Relaxed surfaces of Si3N4 (C2/m)

Miller indices refer to the conventional cell with roughly a = 36.1 Å, b = 2.9 Å, c = 12.4 Å, beta = 109.2°. A slab's termination, or an adsorbate's site, needn't be the most stable one. Unless it was free, the lattice is the bulk crystal's, which may come from another functional.

A (100) slab (32 N and 24 Si atoms), relaxed in r2SCAN:
56
Lattice="2.9095 0 0 0 12.4163 0 0 0 29.368" pbc="T T F"
N 0 5.497 6.978
N 1.455 2.972 7.22
Si 0 3.935 7.173
Si 0 6.732 8.081
N 1.455 7.74 8.095
N 1.455 0.07 8.413
Si 1.455 1.814 8.552
N 0 10.055 9.077
Si 0 11.788 9.132
Si 1.455 9.068 9.241
N 0 2.227 9.401
N 0 6.021 9.742
Si 1.455 6.463 10.557
N 1.455 8.194 10.739
N 0 12.351 10.789
Si 0 1.615 11.057
N 1.455 2.087 11.851
N 1.455 10.465 12.131
N 1.455 5.914 12.202
Si 0 11.347 12.172
Si 1.455 8.781 12.336
Si 0 5.552 13.069
N 0 8.415 13.216
Si 1.455 2.969 13.348
N 0 3.865 13.334
N 0 12.185 13.688
Si 1.455 0.234 14.512
N 1.455 1.925 14.701
N 0 6.188 14.667
Si 0 7.879 14.856
N 1.455 8.344 15.68
N 1.455 4.248 16.034
Si 0 5.144 16.02
N 1.455 12.114 16.152
Si 1.455 2.561 16.299
Si 0 11.748 17.032
N 0 2.199 17.166
Si 1.455 9.182 17.196
N 0 10.064 17.237
N 0 6.026 17.517
Si 1.455 6.498 18.311
N 1.455 8.178 18.579
N 0 12.335 18.629
Si 0 1.65 18.811
N 1.455 2.092 19.626
N 1.455 5.885 19.967
Si 0 11.46 20.127
Si 1.455 8.741 20.236
N 1.455 10.474 20.291
Si 0 6.298 20.816
N 0 8.043 20.955
N 0 0.373 21.273
Si 1.455 1.381 21.287
N 0 5.141 22.149
Si 1.455 4.178 22.195
N 1.455 2.616 22.39
